Relaxed structures from a DFT study of one Pt atom on free-standing monolayer 1H-MoSe2 with a vacancy of one Mo and three of its Se neighbours (cut from the upper face)

They can include metastable forms and reference structures, such as a clean host or a free molecule. Learned potentials proposed many of the starting structures, and made any amorphous part.

A slab (Mo26PtSe51), relaxed in r2SCAN+rVV10:
78
Lattice="14.8664 8.5831 0 -14.8664 8.5831 0 0 0 17" pbc="T T F"
Se -0.001 13.308 6.742
Se -9.915 7.629 6.803
Se 9.912 7.63 6.803
Se -13.29 7.713 6.806
Se 13.288 7.714 6.808
Se -3.301 13.319 6.778
Se 3.299 13.319 6.778
Se -3.203 1.906 6.881
Se 3.202 1.907 6.881
Se -4.929 4.736 6.886
Se -1.59 4.654 6.94
Se 1.588 4.655 6.94
Se 4.927 4.736 6.886
Se -6.604 7.604 6.876
Se -3.284 7.579 6.903
Se -0.001 7.56 6.931
Se 3.282 7.579 6.903
Se 6.601 7.605 6.876
Se -8.288 10.468 6.868
Se -4.953 10.455 6.864
Se -1.641 10.451 6.874
Se 1.639 10.451 6.874
Se 4.951 10.456 6.864
Se 8.286 10.468 6.869
Se -6.62 13.324 6.854
Se 6.618 13.324 6.855
Pt 0 0.319 8.252
Mo -1.638 14.322 8.343
Mo 1.636 14.322 8.342
Mo -11.59 8.513 8.427
Mo 11.587 8.512 8.428
Mo -6.604 5.692 8.528
Mo 6.602 5.692 8.527
Mo -8.289 8.554 8.515
Mo -4.953 8.558 8.536
Mo 4.951 8.558 8.537
Mo 8.287 8.554 8.515
Mo -9.943 11.407 8.534
Mo -6.61 11.416 8.512
Mo -3.293 11.449 8.501
Mo 3.291 11.449 8.501
Mo 6.608 11.416 8.513
Mo 9.942 11.406 8.534
Mo -0.001 11.468 8.501
Mo -4.924 14.302 8.469
Mo 4.922 14.301 8.469
Mo -1.577 2.78 8.631
Mo 1.576 2.781 8.631
Mo -3.288 5.666 8.565
Mo -0.001 5.65 8.605
Mo 3.286 5.666 8.565
Mo -1.648 8.56 8.559
Mo 1.646 8.56 8.559
Se -9.998 7.584 10.146
Se 9.996 7.584 10.147
Se -6.57 13.338 10.15
Se -3.225 13.429 10.102
Se 3.222 13.429 10.102
Se -0.001 13.541 10.081
Se 0 1.703 10.23
Se -4.961 4.722 10.198
Se 4.959 4.722 10.198
Se -6.63 7.606 10.179
Se -3.309 7.603 10.206
Se -0.001 7.609 10.229
Se 3.307 7.603 10.207
Se 6.627 7.606 10.179
Se -11.597 10.353 10.182
Se 11.596 10.352 10.182
Se -8.269 10.459 10.174
Se -4.941 10.493 10.171
Se -1.643 10.521 10.175
Se 1.641 10.521 10.175
Se 4.939 10.493 10.171
Se 8.267 10.459 10.174
Se 6.568 13.339 10.15
Se -1.668 4.691 10.258
Se 1.666 4.692 10.258

A slab (Mo26PtSe51), relaxed in r2SCAN+rVV10:
78
Lattice="14.8664 8.5831 0 -14.8664 8.5831 0 0 0 17" pbc="T T F"
Se -9.951 7.646 6.742
Se 3.248 13.343 6.743
Se 3.187 1.913 6.818
Se -4.915 4.711 6.825
Se 4.943 4.742 6.826
Se -6.61 7.612 6.794
Se -3.291 7.581 6.829
Se -0.012 7.569 6.85
Se 3.291 7.589 6.821
Se 6.636 7.608 6.829
Se 8.309 10.449 6.825
Se -8.278 10.484 6.802
Se -4.946 10.486 6.821
Se -1.656 10.48 6.826
Se 1.628 10.476 6.802
Se 4.949 10.466 6.794
Se 6.608 13.328 6.771
Se -0.084 13.416 6.819
Se 1.494 16.281 6.77
Se -1.607 4.626 6.898
Se 1.588 4.682 6.854
Se 10.037 7.626 6.899
Se 11.746 10.362 6.919
Se -6.581 13.357 6.85
Se -3.281 13.414 6.854
Mo -6.611 5.695 8.441
Mo -11.651 8.524 8.369
Mo -8.297 8.563 8.435
Mo 6.609 11.426 8.441
Mo 3.282 11.453 8.435
Mo 4.912 14.307 8.395
Mo 1.638 14.377 8.369
Mo -3.287 5.675 8.5
Mo -0.001 5.661 8.531
Mo 3.282 5.677 8.486
Mo 6.601 5.701 8.488
Mo -4.96 8.559 8.464
Mo -1.657 8.565 8.488
Mo 1.646 8.568 8.473
Mo 4.954 8.565 8.464
Mo 8.288 8.557 8.5
Mo -9.94 11.402 8.466
Mo -6.617 11.422 8.473
Mo 9.95 11.398 8.499
Mo -3.296 11.45 8.486
Mo 0.002 11.456 8.466
Mo -4.923 14.302 8.531
Mo 1.597 2.839 8.572
Mo -1.681 14.328 8.573
Mo -1.626 2.806 8.658
Mo 11.603 8.554 8.658
Pt 0.296 16.973 8.748
Se -4.977 4.744 10.126
Se 4.941 4.721 10.131
Se -10.022 7.598 10.06
Se -6.643 7.603 10.097
Se -3.317 7.61 10.136
Se 0.001 7.62 10.146
Se 3.303 7.612 10.124
Se 6.597 7.616 10.136
Se -11.595 10.369 10.119
Se -8.282 10.449 10.114
Se -4.961 10.465 10.124
Se -1.638 10.492 10.131
Se 1.656 10.496 10.114
Se 4.941 10.5 10.097
Se 8.25 10.486 10.126
Se -6.618 13.321 10.146
Se 0.069 13.405 10.119
Se 3.255 13.429 10.06
Se 6.566 13.352 10.069
Se 0.055 1.767 10.193
Se -1.664 4.747 10.223
Se 1.669 4.731 10.197
Se 9.904 7.615 10.223
Se -3.284 13.319 10.198
Se -1.523 16.201 10.192
Se 11.544 10.478 10.258

A slab (Mo26PtSe51), relaxed in r2SCAN+rVV10:
78
Lattice="14.8664 8.5831 0 -14.8664 8.5831 0 0 0 17" pbc="T T F"
Se -0.006 13.322 6.741
Se -8.25 4.766 6.848
Se -13.253 7.71 6.764
Se -9.91 7.657 6.79
Se 9.912 7.662 6.808
Se -3.299 13.345 6.78
Se 3.294 13.338 6.77
Se -3.203 1.941 6.882
Se 3.207 1.943 6.87
Se -1.593 4.675 6.941
Se 1.588 4.69 6.932
Se -4.931 4.76 6.886
Se 4.929 4.767 6.879
Se 8.25 4.771 6.853
Se -6.603 7.628 6.869
Se -3.285 7.6 6.9
Se -0.005 7.583 6.929
Se 3.28 7.606 6.898
Se 6.599 7.633 6.873
Se 13.322 7.776 6.899
Se -8.284 10.496 6.859
Se -4.953 10.478 6.859
Se -1.644 10.472 6.874
Se 1.633 10.472 6.871
Se 4.949 10.48 6.859
Se 8.284 10.495 6.87
Pt 0.142 0.364 8.244
Mo 1.631 14.341 8.333
Mo -11.589 8.541 8.411
Mo 11.556 8.562 8.446
Mo -1.629 14.325 8.351
Mo -4.93 2.851 8.539
Mo 4.927 2.852 8.523
Mo -9.949 5.746 8.458
Mo -6.609 5.719 8.523
Mo 6.602 5.721 8.524
Mo 9.944 5.747 8.472
Mo -8.289 8.58 8.505
Mo -4.955 8.581 8.532
Mo 4.947 8.585 8.533
Mo 8.279 8.578 8.519
Mo -6.609 11.441 8.507
Mo 6.603 11.443 8.51
Mo -3.298 11.469 8.501
Mo -0.003 11.488 8.502
Mo 3.288 11.472 8.495
Mo -1.584 2.81 8.644
Mo 1.576 2.821 8.62
Mo -3.29 5.692 8.564
Mo -0.001 5.674 8.603
Mo 3.285 5.695 8.559
Mo -1.651 8.582 8.559
Mo 1.643 8.583 8.556
Se -10.005 7.614 10.133
Se -6.572 13.362 10.147
Se -3.225 13.439 10.103
Se 6.56 13.368 10.144
Se 3.22 13.454 10.091
Se 0.01 13.56 10.087
Se 0 1.735 10.226
Se 4.959 4.747 10.191
Se -4.969 4.751 10.197
Se -6.635 7.632 10.174
Se -3.314 7.627 10.206
Se -0.003 7.631 10.228
Se 3.305 7.628 10.203
Se 6.618 7.632 10.179
Se 9.971 7.61 10.158
Se -11.593 10.388 10.167
Se 11.586 10.384 10.195
Se -8.27 10.485 10.166
Se -4.946 10.513 10.168
Se -1.647 10.541 10.174
Se 1.641 10.542 10.173
Se 4.934 10.52 10.168
Se 8.258 10.488 10.175
Se -1.672 4.721 10.259
Se 1.67 4.721 10.256

A slab (Mo26PtSe51), relaxed in r2SCAN+rVV10:
78
Lattice="14.8664 8.5831 0 -14.8664 8.5831 0 0 0 17" pbc="T T F"
Se -0.04 2.019 6.704
Se 1.727 16.125 6.704
Se 3.348 1.935 6.788
Se 1.673 4.835 6.839
Se -9.845 7.617 6.839
Se 11.514 10.511 6.839
Se -0.008 13.302 6.838
Se -1.693 4.814 6.858
Se 9.867 7.631 6.892
Se -3.326 13.315 6.892
Se 3.322 13.295 6.858
Se -4.969 4.762 6.962
Se 4.958 4.771 6.954
Se 8.243 4.761 6.973
Se -6.593 7.625 6.975
Se -3.316 7.639 6.98
Se 3.305 7.646 6.975
Se 6.591 7.627 6.986
Se -0.011 7.657 6.955
Se -8.257 10.494 6.954
Se -4.967 10.48 6.986
Se -1.662 10.487 6.978
Se 1.638 10.484 6.962
Se 4.956 10.478 6.98
Se 8.25 10.486 6.978
Se 6.624 13.331 6.955
Se 13.38 7.726 7.1
Pt 0.489 0.284 8.296
Mo -1.628 2.854 8.401
Mo 1.593 2.857 8.375
Mo -11.597 8.537 8.375
Mo 1.657 14.332 8.401
Mo -0.004 5.687 8.544
Mo 11.542 8.582 8.452
Mo -1.665 14.29 8.452
Mo 4.921 14.322 8.544
Mo -4.929 2.846 8.601
Mo 4.908 2.835 8.57
Mo -6.612 5.715 8.627
Mo -3.299 5.701 8.605
Mo 3.284 5.703 8.592
Mo 6.591 5.715 8.633
Mo 9.938 5.739 8.587
Mo -8.287 8.578 8.592
Mo -4.962 8.578 8.648
Mo -1.659 8.581 8.634
Mo 1.642 8.585 8.627
Mo 4.947 8.582 8.648
Mo 8.268 8.57 8.626
Mo -6.623 11.437 8.633
Mo 6.601 11.442 8.634
Mo -3.312 11.461 8.626
Mo -0.001 11.477 8.601
Mo 3.286 11.461 8.604
Se 3.074 1.777 10.108
Se -3.13 1.815 10.168
Se -1.597 4.64 10.187
Se 1.591 4.628 10.165
Se -10.065 7.65 10.165
Se 10.01 7.642 10.231
Se -3.245 13.434 10.231
Se 3.218 13.465 10.186
Se 0.006 13.55 10.167
Se -4.94 4.741 10.273
Se 4.91 4.72 10.261
Se 8.28 4.782 10.265
Se -6.649 7.628 10.282
Se -3.298 7.597 10.29
Se -0.005 7.574 10.254
Se 3.28 7.597 10.282
Se 6.614 7.623 10.296
Se -8.325 10.477 10.261
Se -4.959 10.502 10.296
Se -1.643 10.521 10.276
Se 1.634 10.52 10.273
Se 4.929 10.514 10.29
Se 8.289 10.486 10.277
Se 6.556 13.378 10.254

A slab (Mo26PtSe51), relaxed in r2SCAN+rVV10:
78
Lattice="14.8664 8.5831 0 -14.8664 8.5831 0 0 0 17" pbc="T T F"
Se -0.001 13.292 6.743
Se -9.842 7.66 6.845
Se 9.841 7.66 6.845
Se -3.321 13.308 6.802
Se 3.32 13.308 6.803
Se -3.334 1.937 6.863
Se 3.332 1.936 6.864
Se -1.641 4.699 6.927
Se 1.64 4.699 6.928
Se -8.256 4.765 6.899
Se -4.957 4.765 6.924
Se 4.955 4.765 6.924
Se 8.254 4.765 6.899
Se -6.577 7.62 6.914
Se -3.287 7.601 6.925
Se -0.001 7.567 6.94
Se 3.285 7.601 6.925
Se 6.575 7.62 6.913
Se -8.238 10.49 6.916
Se -4.947 10.463 6.898
Se -1.643 10.452 6.901
Se 1.641 10.452 6.901
Se 4.946 10.463 6.898
Se 8.237 10.49 6.916
Se -13.275 7.801 7.154
Se 13.273 7.801 7.152
Pt -0.001 1.115 7.424
Mo -1.647 14.275 8.351
Mo 1.645 14.275 8.351
Mo -9.944 5.747 8.512
Mo 9.943 5.747 8.511
Mo -11.433 8.61 8.49
Mo 11.432 8.61 8.489
Mo -3.297 11.444 8.535
Mo 3.296 11.444 8.535
Mo -0.001 11.473 8.522
Mo -1.751 2.814 8.586
Mo 1.75 2.814 8.586
Mo -0.001 5.637 8.588
Mo -6.61 5.72 8.573
Mo -3.295 5.701 8.588
Mo 3.293 5.7 8.589
Mo 6.608 5.72 8.573
Mo -8.228 8.568 8.57
Mo -4.935 8.573 8.578
Mo -1.645 8.561 8.58
Mo 1.644 8.561 8.58
Mo 4.934 8.573 8.578
Mo 8.226 8.569 8.57
Mo -9.89 11.436 8.575
Mo -6.579 11.437 8.558
Mo 6.578 11.437 8.558
Mo 9.889 11.436 8.574
Se -0.001 1.497 9.77
Se -3.219 13.425 10.124
Se 3.218 13.425 10.124
Se -0.001 13.55 10.095
Se -4.969 4.757 10.234
Se 4.968 4.757 10.234
Se -9.916 7.604 10.21
Se -6.591 7.622 10.237
Se -3.291 7.617 10.244
Se -0.001 7.581 10.232
Se 3.289 7.617 10.244
Se 6.589 7.622 10.237
Se 9.915 7.605 10.209
Se -11.525 10.408 10.247
Se 11.524 10.407 10.247
Se -8.224 10.488 10.223
Se -4.923 10.502 10.219
Se -1.634 10.517 10.199
Se 1.633 10.517 10.199
Se 4.921 10.502 10.219
Se 8.223 10.487 10.222
Se -6.558 13.362 10.193
Se 6.557 13.362 10.193
Se -1.669 4.694 10.257
Se 1.667 4.694 10.257
